Relaxed structures from a DFT study of antisite disorder in Cu3Al (Pmmn); long-range order parameter 0.75, where 1 is ordered and 0 random

They can include metastable forms, forms that only their symmetry keeps from distorting, and reference structures, such as a clean host or a free molecule. Many lattices were held, and may come from another functional. Learned potentials proposed many of the starting structures, and made any amorphous part.

A periodic cell (48 Al and 144 Cu atoms), relaxed in PBEsol with the lattice free:
192
Lattice="-8.3918 -10.2946 0.0053 -8.3654 5.1303 -8.8915 8.3859 -5.1379 -8.9151" pbc="T T T"
Cu -4.23 -6.447 -17.014
Al -6.297 -7.749 -16.31
Cu -2.098 -5.168 -16.269
Al -2.168 -2.649 -16.313
Cu -2.069 -0.045 -16.314
Cu 0.009 -2.568 -14.852
Cu -8.375 -7.714 -14.784
Cu -4.181 -7.726 -14.788
Al 0.01 -5.164 -14.832
Al -8.364 -5.147 -14.815
Al -4.187 -5.146 -14.796
Cu -4.198 -2.577 -14.813
Al -8.37 -10.26 -14.746
Cu -6.27 -9.045 -14.09
Cu -6.279 -6.455 -14.082
Cu -2.092 -6.455 -14.071
Cu -2.092 -3.873 -14.06
Cu 2.118 -3.884 -14.051
Cu -6.282 -3.838 -14.081
Cu -6.232 -1.272 -14.083
Cu -2.089 -1.346 -14.13
Cu -2.085 1.268 -14.104
Cu -6.267 -11.585 -14.043
Cu -4.16 -11.605 -12.602
Cu -4.132 -9.035 -12.614
Cu -0.012 -9.019 -12.618
Cu -4.141 -6.458 -12.581
Cu -0.002 -6.481 -12.643
Cu -8.349 -3.864 -12.577
Cu 0.003 -3.87 -12.644
Cu -4.161 -3.824 -12.589
Cu -4.164 -1.283 -12.636
Cu 0.026 -1.338 -12.617
Cu -4.166 1.264 -12.618
Cu -8.385 -8.984 -12.538
Cu -8.337 -6.447 -12.539
Al -2.054 -0.1 -11.99
Cu -6.272 -10.329 -11.875
Cu -2.079 -10.312 -11.892
Al -6.2 -7.815 -11.914
Al -10.538 -7.662 -11.94
Cu -2.083 -7.741 -11.884
Cu -10.466 -5.159 -11.903
Cu -2.105 -5.167 -11.881
Cu 2.118 -5.163 -11.882
Al -6.196 -5.143 -11.904
Cu -2.083 -2.617 -11.88
Al 2.126 -2.596 -11.858
Al -6.275 -2.475 -11.86
Cu -6.263 0.046 -11.864
Al -10.481 -2.691 -11.79
Al -0.001 -5.21 -10.503
Cu -4.158 -12.879 -10.366
Cu -0.005 -12.85 -10.384
Al -4.183 -10.306 -10.39
Al 0.006 -10.301 -10.396
Cu -4.178 -7.726 -10.374
Cu -0.005 -7.737 -10.381
Cu 4.203 -7.733 -10.376
Al 4.208 -5.161 -10.393
Al -12.575 -5.143 -10.378
Cu -4.164 -5.143 -10.376
Cu -4.178 -2.592 -10.371
Cu 0.011 -2.627 -10.418
Al -4.171 -0.07 -10.366
Al -8.396 -0.001 -10.435
Cu -4.187 2.553 -10.389
Al -8.378 -7.714 -10.269
Al -8.444 -5.039 -10.304
Cu -8.404 -2.529 -10.321
Al 0.091 -0.117 -10.326
Cu -2.085 -11.609 -9.668
Cu -2.096 -9.046 -9.698
Cu -2.108 -6.472 -9.694
Cu -6.283 -6.404 -9.678
Cu -6.28 -3.856 -9.656
Cu 6.303 -3.877 -9.666
Cu -2.085 -3.84 -9.67
Cu -2.074 -1.273 -9.672
Cu -2.083 1.271 -9.709
Cu 2.103 -11.558 -9.64
Cu -6.274 -9.013 -9.65
Cu 2.105 -9.021 -9.648
Cu -14.662 -6.428 -9.643
Cu -10.498 -6.431 -9.648
Cu 2.096 -6.436 -9.645
Cu -14.667 -3.877 -9.621
Cu -10.514 -3.859 -9.567
Cu 2.129 -3.88 -9.644
Cu -6.304 -1.267 -9.624
Cu 2.154 -1.316 -9.626
Cu -10.468 1.254 -9.628
Al -6.274 1.313 -9.58
Al -10.572 -1.295 -9.49
Cu -0.009 -14.159 -8.173
Cu -4.152 -11.572 -8.158
Cu 0.002 -11.592 -8.167
Cu -8.394 -9.033 -8.156
Cu -4.201 -9.014 -8.163
Cu 0.018 -9.007 -8.175
Cu 4.166 -9.039 -8.194
Cu -12.571 -6.435 -8.154
Cu -4.215 -6.426 -8.19
Cu -0.018 -6.411 -8.169
Cu 4.189 -6.436 -8.163
Cu -4.208 -3.856 -8.172
Cu 4.226 -3.869 -8.163
Al 0.067 -3.811 -8.231
Cu -4.213 -1.288 -8.161
Cu -8.373 1.297 -8.15
Cu -4.163 1.291 -8.166
Al -8.359 3.838 -8.201
Cu -8.393 -6.395 -8.126
Cu -12.579 -3.857 -8.121
Cu -8.403 -3.821 -8.101
Cu -8.401 -1.271 -8.14
Cu 0.026 -1.314 -8.136
Al -2.151 -5.155 -7.556
Cu -2.09 -10.326 -7.456
Al -2.098 -7.844 -7.51
Cu -6.318 -5.134 -7.456
Cu -2.092 0.035 -7.455
Al -2.087 -12.888 -7.434
Cu -6.275 -10.275 -7.442
Cu 2.083 -10.285 -7.417
Al -10.476 -7.704 -7.42
Al -6.299 -7.712 -7.43
Al 2.094 -7.701 -7.432
Cu -14.675 -5.184 -7.407
Cu -10.476 -5.139 -7.401
Cu 2.129 -5.123 -7.429
Al -6.293 -2.56 -7.411
Al -2.16 -2.458 -7.418
Al 2.223 -2.523 -7.378
Cu -6.282 0.016 -7.395
Cu -10.493 -2.59 -7.337
Al -6.186 2.572 -7.254
Cu -4.187 -10.28 -5.956
Cu 4.21 -5.137 -5.953
Cu 0.008 -2.587 -5.96
Cu -4.149 -12.853 -5.91
Al -8.388 -10.28 -5.933
Cu -12.521 -7.73 -5.876
Cu -8.391 -7.697 -5.938
Cu -4.188 -7.712 -5.949
Cu -0.015 -7.707 -5.931
Al -12.563 -5.166 -5.918
Cu -8.393 -5.143 -5.917
Al -4.339 -5.119 -5.907
Al 0.115 -5.149 -5.881
Cu -8.4 -2.595 -5.907
Cu -4.205 -2.581 -5.898
Al -4.177 -0.008 -5.926
Cu -6.274 -11.525 -5.222
Cu -2.098 -11.542 -5.225
Cu -10.471 -9.006 -5.174
Cu -6.269 -8.992 -5.211
Cu -2.11 -9.007 -5.212
Cu -10.455 -6.443 -5.163
Cu -6.325 -6.43 -5.188
Cu -10.462 -3.882 -5.173
Cu -6.343 -3.853 -5.178
Cu -2.103 -3.914 -5.25
Cu 2.155 -3.845 -5.197
Cu -6.279 -1.288 -5.178
Cu -2.094 -1.288 -5.186
Al -2.115 -6.449 -5.135
Cu -8.391 -8.96 -3.755
Cu -0.009 -1.276 -3.759
Cu -4.211 -11.544 -3.747
Cu -4.199 -9.024 -3.743
Cu -4.202 -6.465 -3.702
Cu -8.393 -6.432 -3.715
Cu -0.022 -6.446 -3.716
Cu -4.189 -3.87 -3.697
Cu -0.011 -3.83 -3.744
Cu -4.184 -1.299 -3.707
Cu -4.16 1.285 -3.693
Al 2.098 -2.501 -3.066
Cu -6.285 -10.258 -3.011
Cu -10.469 -7.731 -2.961
Al -6.297 -7.713 -2.963
Cu -6.276 -5.15 -2.984
Al -6.276 -2.594 -2.955
Al -2.103 -2.599 -2.982
Cu -2.099 0.001 -2.993
Cu -2.131 -5.19 -2.939
Al -8.385 -10.231 -1.604
Cu -4.231 -7.708 -1.458
Cu -4.214 -5.15 -1.487
Cu 0.009 -2.551 -1.522
Cu -2.087 -1.296 -0.74

A periodic cell (48 Al and 144 Cu atoms), relaxed in PBEsol with the lattice free:
192
Lattice="-12.5568 0.0036 0.0021 0.0045 -10.3204 -8.9368 0.0014 -10.3069 8.9211" pbc="T T T"
Al -2.083 -10.334 -7.591
Cu -10.438 -10.31 -7.466
Cu -6.292 -10.327 -7.488
Cu -4.185 -12.902 -5.96
Al -4.3 -10.351 -5.951
Cu -8.348 -7.699 -5.965
Cu -0.023 -12.898 -5.935
Al -12.438 -10.344 -5.947
Al -8.359 -10.205 -5.941
Cu -4.152 -7.762 -5.93
Cu -0.049 -7.758 -5.935
Al -8.353 -12.893 -5.839
Cu -2.099 -11.572 -5.272
Cu -10.453 -14.211 -5.206
Cu -6.272 -14.18 -5.227
Cu -2.096 -14.16 -5.216
Cu -10.42 -11.578 -5.212
Cu -6.297 -11.617 -5.197
Cu -10.449 -9.014 -5.153
Cu -6.277 -9.003 -5.161
Cu -6.254 -6.466 -5.161
Cu -2.09 -6.464 -5.183
Cu -10.477 -6.444 -5.154
Al -2.092 -9.036 -5.139
Cu -4.19 -14.154 -3.769
Cu -8.348 -14.193 -3.722
Cu -0.009 -14.173 -3.746
Cu -8.339 -11.564 -3.703
Cu -4.177 -11.621 -3.734
Cu -0.024 -11.613 -3.734
Cu -8.346 -8.993 -3.689
Cu -4.188 -9.015 -3.704
Cu -0.01 -9.016 -3.705
Cu -8.345 -6.484 -3.674
Cu -4.19 -6.47 -3.671
Cu -0.009 -6.452 -3.713
Cu -2.1 -15.445 -3.057
Al -10.455 -12.845 -3.056
Cu -6.276 -15.455 -3.024
Cu -10.467 -15.438 -2.995
Cu -6.276 -12.896 -2.981
Cu -2.083 -12.872 -3.016
Cu -10.462 -10.308 -2.976
Cu -6.263 -10.315 -2.981
Cu -2.097 -10.316 -2.957
Cu -10.459 -5.175 -2.977
Cu -6.261 -5.17 -2.967
Cu -2.109 -5.158 -2.999
Al -10.469 -7.736 -2.942
Cu -6.26 -7.739 -2.943
Al -2.089 -7.688 -2.84
Cu -8.328 -15.466 -1.561
Al -4.181 -15.484 -1.626
Al -0.06 -15.506 -1.555
Cu -0.002 -18.061 -1.517
Cu -8.368 -18.036 -1.535
Cu -4.18 -18.04 -1.504
Cu -12.528 -12.916 -1.508
Cu -8.339 -12.908 -1.501
Cu -4.188 -12.899 -1.534
Al -8.362 -10.32 -1.477
Al -4.185 -10.32 -1.49
Al 0.003 -10.336 -1.492
Cu -8.355 -7.739 -1.455
Al -8.368 -5.165 -1.466
Cu -4.188 -5.185 -1.496
Al 0.002 -5.176 -1.496
Cu -12.549 -2.58 -1.498
Cu -8.363 -2.568 -1.487
Cu -4.198 -2.616 -1.5
Cu -12.551 -7.749 -1.44
Cu -4.195 -7.737 -1.449
Cu -2.108 -19.298 -0.792
Cu -6.256 -16.751 -0.761
Cu -10.477 -16.749 -0.784
Cu -2.11 -16.717 -0.787
Cu -6.265 -14.196 -0.757
Cu -2.072 -14.155 -0.81
Cu -6.276 -11.598 -0.766
Cu -2.09 -11.625 -0.764
Cu -6.271 -3.891 -0.777
Cu -2.104 -3.917 -0.78
Cu -2.112 -1.353 -0.777
Cu -6.253 -1.31 -0.769
Al -10.461 -19.265 -0.72
Cu -6.237 -19.319 -0.744
Al -10.366 -14.238 -0.737
Cu -10.453 -11.625 -0.743
Cu -10.462 -9.046 -0.737
Cu -6.272 -9.006 -0.742
Cu -2.094 -9.029 -0.688
Cu -10.463 -6.45 -0.734
Cu -6.263 -6.457 -0.746
Cu -2.104 -6.451 -0.695
Cu -10.461 -3.884 -0.743
Al -10.453 -1.336 -0.724
Al -8.369 -16.687 0.605
Cu -8.365 -19.283 0.725
Cu -4.163 -19.328 0.726
Cu -0.005 -19.325 0.723
Cu -12.536 -16.74 0.713
Cu -4.194 -16.708 0.717
Cu -12.55 -14.164 0.706
Al -4.086 -14.122 0.692
Cu -4.17 -11.586 0.731
Cu -0.03 -11.607 0.721
Cu -8.353 -9.015 0.731
Cu -4.192 -9.008 0.742
Cu -0.012 -9.027 0.744
Cu -8.352 -6.456 0.738
Cu -4.197 -6.461 0.731
Cu -0.01 -6.469 0.746
Cu -4.185 -3.911 0.697
Cu -0.011 -3.896 0.72
Cu -4.17 -1.309 0.728
Cu -0.005 -1.316 0.728
Cu -8.346 -14.133 0.819
Cu -8.381 -11.608 0.771
Cu -8.371 -3.845 0.776
Cu -8.377 -1.315 0.78
Al -2.087 -17.922 1.402
Cu -6.278 -5.175 1.448
Al -6.218 -2.595 1.422
Al -6.207 -18.065 1.509
Cu -10.44 -15.461 1.493
Cu -6.256 -15.45 1.488
Cu -2.073 -15.42 1.46
Cu -2.065 -12.865 1.48
Al -10.536 -12.837 1.54
Al -6.28 -12.825 1.461
Cu -10.464 -10.301 1.468
Cu -6.279 -10.278 1.457
Cu -2.097 -10.317 1.472
Cu -2.097 -7.75 1.491
Al -10.461 -7.743 1.481
Cu -6.281 -7.731 1.48
Cu -10.461 -5.176 1.462
Cu -2.1 -5.203 1.464
Al -2.094 -2.696 1.456
Al -10.521 -18.015 1.618
Al -10.544 -2.643 1.561
Cu -4.185 -7.734 2.942
Al -0.002 -15.475 2.967
Cu -4.192 -12.908 2.97
Cu -0.022 -12.897 2.993
Al -4.187 -10.307 2.96
Al -0.014 -10.318 2.954
Al -8.362 -10.211 2.976
Cu -8.361 -7.726 2.981
Cu -0.017 -7.738 2.967
Al -8.365 -5.236 2.976
Al -4.181 -5.157 2.953
Al -0.015 -5.15 2.965
Al -8.358 -15.52 3.082
Al -4.173 -15.515 3.054
Al -8.376 -12.87 3.142
Cu -10.467 -14.206 3.711
Cu -6.268 -14.174 3.732
Cu -2.101 -14.182 3.694
Cu -6.282 -11.594 3.727
Cu -2.103 -11.606 3.699
Cu -10.458 -11.55 3.742
Cu -10.479 -9.022 3.723
Cu -6.263 -9.009 3.704
Cu -2.098 -9.016 3.695
Cu -10.478 -6.428 3.691
Cu -6.265 -6.444 3.691
Cu -2.098 -6.44 3.684
Cu -4.206 -14.176 5.223
Cu -0.014 -14.187 5.195
Cu -8.364 -11.557 5.238
Cu -4.203 -11.622 5.18
Cu -0.002 -11.603 5.184
Cu -8.371 -9.001 5.197
Cu -4.185 -9.011 5.179
Cu -0.005 -9.023 5.178
Cu -4.19 -6.456 5.152
Cu -8.356 -6.44 5.197
Cu -0.014 -6.447 5.169
Cu -8.338 -14.195 5.258
Al -10.464 -12.944 5.864
Cu -6.281 -12.887 5.948
Al -2.094 -12.907 5.916
Cu -6.242 -10.308 5.914
Cu -2.132 -10.317 5.896
Al -10.47 -7.662 5.859
Al -6.28 -7.718 5.936
Al -2.089 -7.712 5.912
Cu -10.466 -10.296 6.022
Al -8.231 -10.284 7.426
Al -4.183 -10.323 7.418
Al -0.132 -10.312 7.388

A periodic cell (48 Al and 144 Cu atoms), relaxed in PBEsol with the lattice free:
192
Lattice="-8.3492 -10.3172 0.0135 -8.3673 10.332 0.0037 0.0136 0.0063 -13.3347" pbc="T T T"
Al -12.539 3.85 -12.661
Cu -8.366 -9.066 -12.585
Cu -8.339 -6.415 -12.561
Cu -12.528 -3.863 -12.572
Cu -12.527 -1.261 -12.603
Cu -8.376 -1.266 -12.583
Cu -4.17 -1.279 -12.588
Cu -12.537 1.349 -12.598
Cu -8.326 1.305 -12.593
Cu -4.162 1.319 -12.567
Cu -8.349 3.887 -12.584
Cu -4.167 3.874 -12.565
Cu -8.383 6.464 -12.581
Cu -8.384 9.018 -12.57
Cu -8.356 -3.832 -12.531
Al -4.092 -3.833 -12.534
Cu -14.646 0.009 -11.874
Cu -10.434 0.003 -11.866
Cu -6.252 0.02 -11.863
Cu -2.083 0.001 -11.864
Al -6.259 2.596 -11.85
Cu -6.272 5.18 -11.861
Al -6.283 7.755 -11.859
Al -6.342 -7.779 -11.813
Al -10.422 -7.728 -11.842
Cu -10.424 -5.138 -11.843
Cu -6.211 -5.145 -11.845
Cu -10.445 -2.558 -11.83
Cu -2.062 -2.555 -11.832
Al -6.328 -2.522 -11.817
Al -10.361 2.547 -11.821
Cu -10.458 5.155 -11.842
Al -12.532 0.064 -10.463
Cu -8.34 -5.166 -10.364
Cu -12.524 -2.552 -10.384
Al -8.35 0.006 -10.366
Cu 0.002 0.005 -10.376
Cu -12.532 2.605 -10.366
Al -8.355 5.184 -10.357
Cu -8.366 -7.746 -10.342
Al -12.524 -5.135 -10.341
Cu -8.38 -2.585 -10.329
Cu -4.178 -2.562 -10.339
Al -4.168 0.011 -10.346
Cu -8.334 2.589 -10.334
Cu -4.163 2.594 -10.34
Cu -8.366 7.774 -10.349
Al -12.533 5.162 -10.193
Cu -2.07 -1.252 -9.651
Cu -6.278 -6.454 -9.626
Cu -10.42 -6.442 -9.609
Cu -10.427 -3.886 -9.645
Cu -6.27 -3.876 -9.633
Cu -14.626 -1.258 -9.626
Cu -10.453 -1.26 -9.647
Cu -6.262 -1.259 -9.617
Cu -14.634 1.277 -9.615
Cu -10.443 1.295 -9.611
Cu -6.257 1.3 -9.631
Cu -2.069 1.307 -9.624
Cu -10.433 3.871 -9.614
Cu -6.26 3.893 -9.635
Cu -10.447 6.47 -9.647
Cu -6.267 6.47 -9.63
Cu -8.351 -6.469 -8.162
Cu -8.338 -3.922 -8.172
Al -12.543 -1.292 -8.189
Cu -4.156 3.866 -8.154
Cu -8.369 6.454 -8.156
Cu -8.346 9.074 -8.163
Cu -8.348 -9.035 -8.144
Cu -12.523 -3.847 -8.138
Cu -4.164 -3.818 -8.08
Cu -8.351 -1.272 -8.148
Cu -4.166 -1.285 -8.103
Cu -12.53 1.269 -8.139
Cu -8.353 1.297 -8.142
Cu -4.159 1.316 -8.145
Cu -12.529 3.827 -8.118
Cu -8.361 3.872 -8.145
Al -10.343 -2.587 -7.474
Al -6.327 -2.576 -7.466
Al -10.383 7.775 -7.474
Cu -10.425 -7.728 -7.404
Cu -10.435 -5.161 -7.392
Cu -6.227 -5.177 -7.432
Cu -14.606 -0.016 -7.398
Cu -10.456 -0.013 -7.406
Cu -6.261 0.022 -7.428
Cu -2.077 0.032 -7.433
Al -14.624 2.565 -7.416
Al -10.438 2.574 -7.402
Al -6.259 2.595 -7.42
Cu -10.45 5.171 -7.434
Cu -6.285 5.162 -7.442
Al -6.352 7.701 -7.383
Al -8.269 -5.227 -5.952
Al -8.343 -10.312 -5.905
Cu -8.352 -7.757 -5.897
Cu -12.506 -2.577 -5.939
Cu -8.338 -2.611 -5.897
Al -8.355 0.012 -5.916
Al -4.167 0.119 -5.904
Cu -12.526 2.556 -5.892
Cu -8.35 2.589 -5.909
Cu -4.161 2.615 -5.906
Al -12.529 5.073 -5.898
Al -4.254 5.124 -5.947
Al -8.353 5.172 -5.918
Cu -8.382 7.756 -5.887
Al -4.174 -2.567 -5.825
Al -12.523 0.032 -5.817
Cu -6.247 -6.52 -5.181
Cu -10.424 -6.441 -5.192
Cu -6.249 -3.889 -5.196
Cu -14.609 -1.301 -5.156
Cu -10.433 -1.303 -5.181
Cu -2.094 -1.261 -5.211
Cu -6.252 -1.244 -5.222
Cu -14.633 1.28 -5.163
Cu -10.425 1.294 -5.177
Cu -6.271 1.319 -5.183
Cu -2.072 1.328 -5.189
Cu -10.425 3.872 -5.184
Cu -6.285 3.889 -5.177
Cu -10.459 6.439 -5.214
Cu -6.261 6.467 -5.16
Al -10.43 -3.888 -5.127
Cu -8.35 -9.019 -3.672
Cu -8.348 -6.454 -3.673
Cu -8.327 -3.887 -3.683
Cu -4.166 -3.86 -3.69
Cu -12.507 -3.836 -3.674
Cu -12.523 -1.311 -3.661
Cu -8.36 -1.252 -3.713
Cu -4.165 -1.248 -3.675
Cu -12.541 1.314 -3.68
Cu -8.347 1.318 -3.695
Cu -4.158 1.345 -3.689
Cu -12.51 3.846 -3.691
Cu -8.353 3.883 -3.7
Cu -4.156 3.885 -3.705
Cu -8.333 6.454 -3.703
Cu -8.33 9.046 -3.713
Cu -10.436 -7.71 -2.965
Al -6.195 -5.245 -2.994
Al -6.337 -2.498 -3.035
Cu -14.618 0 -2.963
Cu -10.442 0.026 -2.978
Cu -6.261 0.039 -2.987
Cu -2.084 0.022 -2.995
Cu -14.629 2.56 -2.968
Al -10.434 2.596 -2.956
Al -6.259 2.608 -2.962
Cu -10.453 5.179 -2.977
Cu -6.256 5.181 -2.971
Cu -6.284 7.745 -2.966
Al -10.364 7.76 -3.038
Cu -10.431 -5.143 -2.938
Al -10.363 -2.515 -2.889
Al -8.361 -7.73 -1.459
Al -4.175 -2.6 -1.494
Al -8.356 0.022 -1.469
Al -12.545 0.119 -1.465
Al -4.178 0.098 -1.456
Cu -12.556 2.628 -1.496
Cu -8.358 2.598 -1.457
Cu -4.158 2.597 -1.453
Al -4.182 5.083 -1.464
Cu -12.528 5.182 -1.467
Al -8.362 5.162 -1.478
Cu -8.358 7.725 -1.458
Al -8.376 10.24 -1.478
Al -8.412 -5.05 -1.4
Al -12.622 -2.565 -1.417
Cu -8.336 -2.542 -1.42
Cu -2.077 1.281 -0.76
Cu -10.435 -6.428 -0.719
Cu -6.294 -6.414 -0.736
Cu -10.484 -3.814 -0.682
Cu -6.251 -3.845 -0.728
Cu -14.646 -1.267 -0.731
Cu -10.469 -1.262 -0.717
Cu -6.254 -1.264 -0.747
Cu -2.107 -1.305 -0.743
Cu -14.659 1.316 -0.743
Cu -10.441 1.304 -0.728
Cu -6.271 1.301 -0.735
Cu -10.45 3.892 -0.73
Cu -6.277 3.87 -0.721
Cu -6.294 6.429 -0.738
Cu -10.446 6.477 -0.743
